Relaxed surfaces of TaSiIr (F-43m)

Miller indices refer to the conventional cell with roughly a = 5.9 Å. A slab's termination, or an adsorbate's site, needn't be the most stable one. Unless it was free, the lattice is the bulk crystal's, which may come from another functional.

A (111) slab (5 Ir, 5 Si and 5 Ta atoms), relaxed in r2SCAN+rVV10 with the first 7 atoms held:
15
Lattice="4.1753 0 0 -2.0876 3.6159 0 0 0 30.241" pbc="T T F"
Ir 0 0 11.711
Ta 0 2.411 12.564
Si 0 0 14.268
Ir 0 2.411 15.12
Ta 2.088 1.205 15.973
Si 0 2.411 17.677
Ir 2.088 1.205 18.53
Si 0 2.411 7.782
Ir 2.088 1.205 8.37
Ta 0 0 9.128
Si 2.088 1.205 10.868
Ta 0 0 19.361
Si 2.088 1.205 21.117
Ir 0 0 21.922
Ta 0 2.411 22.729

A (110) slab (7 Ir, 7 Si and 7 Ta atoms), relaxed in r2SCAN+rVV10:
21
Lattice="4.1753 0 0 0 5.9048 0 0 0 27.4259" pbc="T T F"
Ta 0 5.805 7.414
Si 0 2.819 7.548
Ir 2.088 1.388 7.59
Ta 2.088 2.996 9.518
Ir 0 4.492 9.539
Si 2.088 0.021 9.551
Ta 0 0.048 11.627
Ir 2.088 1.517 11.625
Si 0 2.991 11.631
Si 2.088 0.042 13.713
Ta 2.088 2.998 13.713
Ir 0 4.475 13.713
Ta 0 0.048 15.799
Ir 2.088 1.517 15.801
Si 0 2.991 15.795
Si 2.088 0.021 17.875
Ta 2.088 2.996 17.908
Ir 0 4.492 17.887
Ir 2.088 1.388 19.836
Si 0 2.819 19.878
Ta 0 5.805 20.012

A (331) slab (10 Ir, 10 Si and 10 Ta atoms), relaxed in r2SCAN+rVV10 with the first 12 atoms held:
30
Lattice="4.1753 0 0 2.0876 9.0998 0 0 0 27.7691" pbc="T T F"
Si 4.175 3.832 11.514
Ir 2.088 2.395 11.853
Ta 4.175 0.958 12.191
Si 2.088 7.184 12.869
Ir 4.175 5.747 13.207
Ta 2.088 4.31 13.546
Si 2.088 1.437 14.223
Ir 0 0 14.562
Ta 4.175 7.663 14.901
Si 4.175 4.789 15.578
Ir 2.088 3.353 15.917
Ta 4.175 1.916 16.255
Si 4.175 2.538 7.814
Ir 2.088 1.257 7.992
Ta 2.088 8.868 8.147
Si 2.088 6.136 8.896
Ir 4.176 4.751 9.171
Ta 2.088 3.331 9.423
Si 2.088 0.431 10.215
Ir 2.088 8.139 10.523
Ta 4.175 6.686 10.825
Si 2.087 8.17 16.957
Ir 4.175 6.76 17.262
Ta 2.087 5.305 17.577
Si 2.087 2.333 18.308
Ir 4.175 0.934 18.648
Ta 4.175 8.555 19.015
Si 4.175 5.638 19.587
Ir 2.087 4.22 19.817
Ta 4.174 2.875 20.279

A (311) slab (18 Ir, 18 Si and 18 Ta atoms), relaxed in r2SCAN+rVV10 with the first 24 atoms held:
54
Lattice="7.2318 0 0 2.4106 7.9951 0 0 0 30.9231" pbc="T T F"
Ta 1.205 1.817 12.346
Ta 2.411 5.815 12.346
Ir 6.027 2.544 12.791
Ir 7.232 6.541 12.791
Si 3.616 3.271 13.236
Si 4.821 7.268 13.236
Ta 4.821 0.727 14.126
Ta 6.027 4.724 14.126
Ir 2.411 1.454 14.571
Ir 3.616 5.451 14.571
Si 7.232 2.18 15.016
Si 8.437 6.178 15.016
Ta 2.411 3.634 15.907
Ta 3.616 7.632 15.907
Ir 6.027 0.363 16.352
Ir 7.232 4.361 16.352
Si 3.616 1.09 16.797
Si 4.821 5.088 16.797
Ta 6.027 2.544 17.687
Ta 7.232 6.541 17.687
Ir 3.616 3.271 18.132
Ir 4.821 7.268 18.132
Si 0 0 18.577
Si 1.205 3.998 18.577
Ir 1.345 1.755 7.759
Si 6.42 2.426 8.328
Si 7.47 6.47 8.263
Ta 1.438 4.18 8.722
Ta 2.486 7.717 8.732
Ir 4.95 0.697 9.303
Ir 6.193 4.664 9.299
Si 3.732 5.416 9.64
Si 2.538 1.415 9.734
Ta 4.826 2.915 10.548
Ta 6.011 6.896 10.565
Ir 2.414 3.644 11.009
Ir 3.606 7.624 11.017
Si 6.041 0.358 11.464
Si 7.255 4.354 11.467
Ta 2.434 1.437 19.471
Ta 3.612 5.461 19.455
Ir 7.241 2.163 19.896
Ir 8.432 6.2 19.909
Si 4.873 2.867 20.353
Si 6.071 6.916 20.391
Ta 7.252 4.345 21.242
Ta 6.236 0.305 21.386
Ir 4.834 5.08 21.644
Ir 3.703 1.077 21.674
Si 1.219 1.82 22.111
Si 2.385 5.82 22.143
Ta 4.436 7.397 22.645
Ta 3.673 3.251 22.893
Ir 1.367 3.929 23.282
